Relaxed crystal structures

VMoCoAgZnSi (P4/nmm), relaxed in r2SCAN:
{"group": "P4/nmm", "origin": 2, "cell": {"a": 3.108, "c": 17.221}, "sites": [["V", "2c", 0.25, 0.25, 0.1888], ["Mo", "2c", 0.25, 0.25, 0.7399], ["Co", "2c", 0.25, 0.25, 0.043], ["Ag", "2c", 0.25, 0.25, 0.5555], ["Zn", "2c", 0.25, 0.25, 0.3546], ["Si", "2c", 0.25, 0.25, 0.8958]]}

VMoCoAgZnSi (P-1), relaxed in r2SCAN:
{"group": "P-1", "cell": {"a": 4.76, "b": 4.711, "c": 50.061, "alpha": 90.7, "beta": 90.14, "gamma": 120.41}, "sites": [["V", "2i", 0.3316, 0.6631, 0.0006], ["V", "2i", 0.0008, 0.0005, 0.0225], ["Si", "2i", 0.5112, 0.0202, 0.0432], ["Co", "2i", 0.0045, 0.5072, 0.0438], ["Co", "2i", 0.5048, 0.507, 0.0438], ["Mo", "2i", 0.0034, 0.0032, 0.0736], ["Si", "2i", 0.335, 0.6659, 0.0824], ["Mo", "2i", 0.6654, 0.3262, 0.0915], ["Si", "2i", 0.1575, 0.309, 0.1213], ["Co", "2i", 0.6635, 0.8207, 0.1213], ["Co", "2i", 0.1631, 0.8207, 0.1213], ["V", "2i", 0.6674, 0.3277, 0.1427], ["Mo", "2i", 0.0038, -0.0007, 0.1669], ["Mo", "2i", 0.3328, 0.6574, 0.1661], ["V", "2i", 0.6699, 0.3304, 0.1901], ["Si", "2i", 0.181, 0.3515, 0.2116], ["Co", "2i", 0.6726, 0.8361, 0.2115], ["Co", "2i", 0.1741, 0.8359, 0.2115], ["Mo", "2i", 0.6684, 0.3242, 0.2411], ["Si", "2i", -0.0032, -0.0188, 0.2494], ["Mo", "2i", 0.3379, 0.664, 0.2614], ["Si", "2i", 0.8292, 0.6459, 0.2885], ["V", "2i", 0.3329, 0.15, 0.2914], ["V", "2i", 0.832, 0.1511, 0.2914], ["Ag", "2i", 0.3372, 0.6597, 0.3262], ["Zn", "2i", 0.0184, 0.0109, 0.338], ["Zn", "2i", 0.6651, 0.313, 0.338], ["Zn", "2i", 0.3262, 0.0091, 0.3831], ["Ag", "2i", -0.0014, 0.3492, 0.3833], ["Ag", "2i", 0.6592, 0.6747, 0.3795], ["Ag", "2i", 0.6297, -0.0116, 0.429], ["Zn", "2i", -0.0252, 0.6706, 0.4291], ["Zn", "2i", 0.3117, 0.3283, 0.4289], ["Zn", "2i", 0.3328, 0.0043, 0.4763], ["Ag", "2i", 0.003, 0.3422, 0.4751], ["Ag", "2i", 0.6681, 0.6722, 0.4765]]}

VMoCoAgZnSi (P1), relaxed in r2SCAN:
{"group": "P1", "cell": {"a": 4.744, "b": 4.723, "c": 54.108, "alpha": 90.41, "beta": 90.22, "gamma": 120.43}, "sites": [["V", "1a", 0.333, 0.667, 0], ["V", "1a", -0.0009, 0.0012, 0.0211], ["Si", "1a", 0.5089, 0.0184, 0.0404], ["Co", "1a", 0.0048, 0.5097, 0.0405], ["Co", "1a", 0.5035, 0.5084, 0.0408], ["Mo", "1a", 0.0004, 0.0004, 0.0682], ["Si", "1a", 0.3314, 0.661, 0.0766], ["Mo", "1a", 0.6635, 0.3228, 0.085], ["Si", "1a", 0.156, 0.306, 0.1128], ["Co", "1a", 0.6601, 0.816, 0.1124], ["Co", "1a", 0.1608, 0.8154, 0.1124], ["V", "1a", 0.6646, 0.3216, 0.1323], ["Mo", "1a", -0.0009, -0.0106, 0.1541], ["V", "1a", 0.3319, 0.6547, 0.1532], ["V", "1a", 0.6655, 0.3186, 0.1751], ["Si", "1a", 0.1781, 0.3407, 0.1946], ["Co", "1a", 0.6683, 0.8266, 0.195], ["Co", "1a", 0.1698, 0.8223, 0.1948], ["Mo", "1a", 0.669, 0.3145, 0.2228], ["Si", "1a", 0.0007, -0.0313, 0.2299], ["Mo", "1a", 0.3268, 0.6365, 0.2399], ["Si", "1a", 0.8132, 0.6355, 0.2677], ["Co", "1a", 0.3133, 0.1411, 0.2664], ["V", "1a", 0.8045, 0.1342, 0.2674], ["Mo", "1a", 0.3175, 0.6501, 0.2944], ["V", "1a", -0.0159, -0.0045, 0.3058], ["Zn", "1a", 0.6409, 0.3163, 0.3078], ["Zn", "1a", 0.3034, -0.0322, 0.3447], ["Zn", "1a", -0.016, 0.327, 0.3451], ["Zn", "1a", 0.6225, 0.6505, 0.3444], ["Ag", "1a", 0.6308, -0.0169, 0.3877], ["Ag", "1a", -0.033, 0.6495, 0.3872], ["Ag", "1a", 0.3024, 0.3171, 0.3876], ["Zn", "1a", 0.3097, -0.009, 0.4322], ["Ag", "1a", -0.026, 0.3228, 0.4328], ["Ag", "1a", 0.6437, 0.6591, 0.433], ["Zn", "1a", 0.6544, -0.0027, 0.4774], ["Ag", "1a", -0.0066, 0.6673, 0.4773], ["Ag", "1a", 0.3222, 0.3261, 0.4775], ["Mo", "1a", 0.6619, 0.3336, -0.0008], ["V", "1a", -0.0024, -0.0003, -0.0214], ["Si", "1a", 0.4951, -0.0111, -0.0413], ["Si", "1a", 0.001, 0.4961, -0.0413], ["Co", "1a", 0.497, 0.4952, -0.0439], ["Mo", "1a", -0.0168, -0.001, -0.0697], ["Si", "1a", 0.6296, 0.3296, -0.0799], ["Mo", "1a", 0.2991, 0.6784, -0.0866], ["Si", "1a", 0.8162, 0.6957, -0.1152], ["Co", "1a", 0.3126, 0.1864, -0.1149], ["Co", "1a", 0.8132, 0.1844, -0.1144], ["V", "1a", 0.308, 0.6799, -0.1343], ["Mo", "1a", -0.0276, 0.0091, -0.1564], ["V", "1a", 0.6402, 0.3445, -0.1556], ["V", "1a", 0.3064, 0.6813, -0.1774], ["Si", "1a", 0.7938, 0.6591, -0.197], ["Co", "1a", 0.3037, 0.1732, -0.1973], ["Co", "1a", 0.8024, 0.1775, -0.1971], ["Mo", "1a", 0.3032, 0.6856, -0.2251], ["Si", "1a", -0.0281, 0.0316, -0.2322], ["Mo", "1a", 0.6453, 0.363, -0.2422], ["Si", "1a", 0.1601, 0.3647, -0.27], ["Co", "1a", 0.6596, 0.8593, -0.2687], ["V", "1a", 0.1672, 0.8651, -0.2697], ["Mo", "1a", 0.6556, 0.35, -0.2966], ["V", "1a", -0.0097, 0.0058, -0.3081], ["Zn", "1a", 0.3327, 0.6835, -0.31], ["Zn", "1a", 0.6657, 0.0344, -0.3469], ["Zn", "1a", -0.007, 0.6784, -0.3472], ["Zn", "1a", 0.3512, 0.3503, -0.3466], ["Zn", "1a", 0.3429, 0.0237, -0.3903], ["Ag", "1a", 0.0061, 0.3577, -0.3885], ["Ag", "1a", 0.6704, 0.6898, -0.3888], ["Zn", "1a", 0.6713, 0.0146, -0.4334], ["Ag", "1a", 0.0104, 0.6837, -0.4334], ["Ag", "1a", 0.3397, 0.3453, -0.4337], ["Zn", "1a", 0.3275, 0.009, -0.4783], ["Ag", "1a", -0.0106, 0.34, -0.478], ["Ag", "1a", 0.6602, 0.6803, -0.4781]]}

VMoCoAgZnSi (Pm), relaxed in r2SCAN:
{"group": "Pm", "cell": {"a": 4.949, "b": 4.883, "c": 41.622, "beta": 91.79}, "sites": [["V", "1b", 0, 0.5, 0], ["Si", "1a", -0.0058, 0, 0.0264], ["Mo", "2c", 0.5007, 0.2493, 0.026], ["V", "1b", 0.0096, 0.5, 0.054], ["Si", "1b", 0.5166, 0.5, 0.0826], ["Mo", "1a", 0.2656, 0, 0.0826], ["Mo", "1a", 0.7684, 0, 0.0829], ["V", "1b", 0.0239, 0.5, 0.1112], ["Si", "1a", 0.0323, 0, 0.1392], ["Mo", "2c", 0.5318, 0.2514, 0.1394], ["V", "1b", 0.0394, 0.5, 0.1677], ["Si", "1b", 0.5471, 0.5, 0.1956], ["Mo", "1a", 0.2931, 0, 0.1961], ["Mo", "1a", 0.7997, 0, 0.196], ["V", "1b", 0.0549, 0.5, 0.2257], ["Si", "1a", 0.0607, 0, 0.2538], ["Mo", "2c", 0.5598, 0.2479, 0.2518], ["V", "1b", 0.0836, 0.5, 0.284], ["Si", "1b", 0.6055, 0.5, 0.3035], ["Mo", "1a", 0.3123, 0, 0.3109], ["Mo", "1a", 0.8114, 0, 0.3111], ["V", "1b", 0.008, 0.5, 0.3505], ["V", "1b", 0.5028, 0.5, 0.3571], ["Si", "1a", 0.0472, 0, 0.3669], ["Si", "1a", 0.5428, 0, 0.3676], ["Co", "2c", 0.2899, 0.2574, 0.4032], ["Co", "2c", 0.7928, 0.2575, 0.4023], ["V", "1a", 0.0487, 0, 0.4444], ["V", "1b", 0.5568, 0.5, 0.4449], ["Si", "1a", 0.5505, 0, 0.4436], ["Si", "1b", 0.0549, 0.5, 0.4443], ["Co", "2c", 0.3139, 0.2494, 0.4859], ["Co", "2c", 0.8147, 0.2494, 0.4864], ["Si", "1a", 0.0697, 0, 0.5265], ["Si", "1b", 0.5795, 0.5, 0.5263], ["V", "1a", 0.5657, 0, 0.529], ["V", "1b", 0.0847, 0.5, 0.5291], ["Co", "2c", 0.3382, 0.2496, 0.5763], ["Co", "2c", 0.8363, 0.2499, 0.5724], ["Zn", "1a", 0.6525, 0, 0.6183], ["Zn", "1b", 1.0469, 0.5, 0.618], ["Ag", "1a", 0.164, 0, 0.6418], ["Ag", "1b", 0.5472, 0.5, 0.6412], ["Ag", "1a", 0.6846, 0, 0.6817], ["Ag", "1b", 1.0456, 0.5, 0.6811], ["Zn", "1a", 0.2024, 0, 0.7111], ["Zn", "1b", 0.5387, 0.5, 0.7098], ["Zn", "1a", 0.7067, 0, 0.7456], ["Zn", "1b", 1.0342, 0.5, 0.7441], ["Ag", "1a", 0.2021, 0, 0.776], ["Ag", "1b", 0.5455, 0.5, 0.7741], ["Ag", "1a", 0.7067, 0, 0.8126], ["Ag", "1b", 1.0514, 0.5, 0.8094], ["Zn", "1a", 0.2178, 0, 0.8435], ["Zn", "1b", 0.5416, 0.5, 0.8395], ["Zn", "1a", 0.7156, 0, 0.8784], ["Zn", "1b", 1.0239, 0.5, 0.8719], ["Ag", "1a", 0.2122, 0, 0.9085], ["Ag", "1b", 0.5242, 0.5, 0.9027], ["Ag", "1a", 0.726, 0, 0.9545], ["Ag", "1b", 1.015, 0.5, 0.9357], ["Zn", "1a", 0.2323, 0, 0.9736], ["Zn", "1b", 0.4995, 0.5, 0.9666]]}

VMoCoAgZnSi (P1), relaxed in r2SCAN:
{"group": "P1", "cell": {"a": 4.77, "b": 4.747, "c": 53.554, "alpha": 90.23, "beta": 90.59, "gamma": 120.81}, "sites": [["V", "1a", 0.333, 0.667, 0], ["V", "1a", 0.0044, 0.0051, 0.021], ["Si", "1a", 0.515, 0.0223, 0.0399], ["Co", "1a", 0.0092, 0.5103, 0.0406], ["Co", "1a", 0.5099, 0.5099, 0.0406], ["Mo", "1a", 0.0094, 0.0037, 0.0686], ["Si", "1a", 0.3408, 0.6658, 0.0766], ["Mo", "1a", 0.6719, 0.3259, 0.0851], ["Si", "1a", 0.1677, 0.3098, 0.1132], ["Co", "1a", 0.6714, 0.8192, 0.1128], ["Co", "1a", 0.1721, 0.8189, 0.1129], ["V", "1a", 0.6773, 0.3247, 0.1329], ["Mo", "1a", 0.0133, -0.0073, 0.1549], ["V", "1a", 0.3462, 0.6578, 0.1541], ["V", "1a", 0.6816, 0.3219, 0.1762], ["Si", "1a", 0.1955, 0.3443, 0.1958], ["Co", "1a", 0.6857, 0.8302, 0.1962], ["Co", "1a", 0.1869, 0.8246, 0.196], ["Mo", "1a", 0.6872, 0.3169, 0.2244], ["Si", "1a", 0.02, -0.0292, 0.2312], ["Mo", "1a", 0.3485, 0.6418, 0.2416], ["Si", "1a", 0.831, 0.6382, 0.2696], ["Co", "1a", 0.3264, 0.1393, 0.2678], ["V", "1a", 0.8298, 0.1384, 0.2692], ["Mo", "1a", 0.3221, 0.6504, 0.2967], ["Mo", "1a", -0.02, -0.0168, 0.312], ["Zn", "1a", 0.6383, 0.309, 0.3073], ["Zn", "1a", 0.4901, -0.0179, 0.3455], ["Zn", "1a", -0.0037, 0.4843, 0.3444], ["Zn", "1a", 0.4917, 0.4888, 0.3453], ["Ag", "1a", -0.0016, -0.0118, 0.372], ["Ag", "1a", 0.332, 0.6545, 0.3914], ["Ag", "1a", 0.6681, 0.3312, 0.3911], ["Ag", "1a", 0.2694, -0.0061, 0.4318], ["Zn", "1a", -0.0554, 0.3206, 0.4335], ["Zn", "1a", 0.6153, 0.6642, 0.434], ["Zn", "1a", 0.5973, -0.0097, 0.4777], ["Ag", "1a", -0.0661, 0.657, 0.4765], ["Ag", "1a", 0.2649, 0.3225, 0.4766], ["V", "1a", 0.6719, 0.3444, -0.0006], ["V", "1a", -0.0007, 0.0041, -0.0197], ["Co", "1a", 0.4953, 0.0013, -0.0421], ["Si", "1a", -0.0047, 0.5013, -0.0421], ["Si", "1a", 0.4953, 0.5013, -0.0421], ["V", "1a", -0.0086, -0.0014, -0.0644], ["V", "1a", 0.319, 0.6587, -0.0836], ["V", "1a", 0.6578, 0.3356, -0.0842], ["V", "1a", -0.0142, -0.0029, -0.105], ["Si", "1a", 0.475, -0.0214, -0.1241], ["Co", "1a", -0.0187, 0.4926, -0.1249], ["Co", "1a", 0.4803, 0.4922, -0.1248], ["Mo", "1a", -0.0183, -0.0004, -0.1523], ["Si", "1a", 0.6483, 0.3349, -0.1606], ["Mo", "1a", 0.3157, 0.6729, -0.1698], ["Si", "1a", 0.8289, 0.7058, -0.1962], ["Co", "1a", 0.3184, 0.1859, -0.1961], ["Co", "1a", 0.8199, 0.1808, -0.1963], ["Mo", "1a", 0.3055, 0.6635, -0.2222], ["Si", "1a", 0.6355, 0.315, -0.2309], ["Mo", "1a", -0.032, -0.0109, -0.2411], ["Si", "1a", 0.4416, -0.0331, -0.2685], ["Co", "1a", -0.0497, 0.4764, -0.2669], ["V", "1a", 0.4458, 0.4758, -0.2686], ["Mo", "1a", -0.0515, -0.035, -0.2958], ["Zn", "1a", 0.6328, 0.3028, -0.3063], ["Mo", "1a", 0.291, 0.6275, -0.3114], ["Zn", "1a", 0.7794, 0.6309, -0.3447], ["Zn", "1a", 0.2737, 0.128, -0.3434], ["Zn", "1a", 0.7784, 0.1246, -0.3444], ["Ag", "1a", 0.2697, 0.6264, -0.3713], ["Ag", "1a", -0.0687, -0.0382, -0.3904], ["Ag", "1a", 0.6029, 0.2889, -0.3904], ["Zn", "1a", 0.6303, 0.0091, -0.4343], ["Ag", "1a", -0.0285, 0.6766, -0.434], ["Ag", "1a", 0.2976, 0.3495, -0.4326], ["Zn", "1a", 0.2772, 0.0032, -0.4782], ["Ag", "1a", -0.0602, 0.3339, -0.4785], ["Ag", "1a", 0.6073, 0.6711, -0.4784]]}

VMoCoAgZnSi (P1), relaxed in r2SCAN:
{"group": "P1", "cell": {"a": 4.864, "b": 4.682, "c": 5, "alpha": 60.59, "beta": 62.27, "gamma": 60.9}, "sites": [["Mo", "1a", 0.125, 0.125, 0.125], ["Ag", "1a", 0.8869, 0.9105, 0.83], ["Si", "1a", 0.5456, 0.5322, 0.4192], ["V", "1a", 0.0279, 0.5555, 0.434], ["Co", "1a", 0.5027, 0.0356, 0.4651], ["Zn", "1a", 0.5286, 0.5189, -0.0597]]}

VMoCoAgZnSi (P-1), relaxed in r2SCAN:
{"group": "P-1", "cell": {"a": 4.716, "b": 4.729, "c": 33.16, "alpha": 86.78, "beta": 87.17, "gamma": 61.42}, "sites": [["V", "2i", 0.0283, 0.2473, 0.304], ["V", "2i", 0.0423, 0.2679, 0.2318], ["V", "2i", 0.0561, 0.2897, 0.1618], ["V", "2i", 0.2487, 0.4978, 0.9998], ["Mo", "2i", 0.0626, 0.3168, 0.0831], ["Mo", "2i", 0.2637, 0.0201, 0.9446], ["Mo", "2i", 0.2803, 0.0537, 0.8043], ["Mo", "2i", 0.3817, 0.6109, 0.1952], ["Co", "2i", 0.0363, 0.7595, 0.2631], ["Co", "2i", 0.4187, 0.6215, 0.068], ["Co", "2i", 0.4296, 0.1983, 0.8734], ["Co", "2i", 0.4653, 0.7408, 0.737], ["Ag", "2i", 0.0448, 0.8828, 0.3918], ["Ag", "2i", 0.2838, 0.4652, 0.6104], ["Ag", "2i", 0.3264, 0.1421, 0.5364], ["Ag", "2i", 0.3367, 0.5207, 0.4639], ["Zn", "2i", 0.0058, 0.1892, 0.4634], ["Zn", "2i", 0.3063, 0.081, 0.673], ["Zn", "2i", 0.3512, 0.5622, 0.327], ["Zn", "2i", 0.3702, 0.2081, 0.3933], ["Si", "2i", 0.067, 0.801, 0.1254], ["Si", "2i", 0.2402, 0.9992, 0.0201], ["Si", "2i", 0.4352, 0.7032, 0.8735], ["Si", "2i", 0.4637, 0.2413, 0.7373]]}
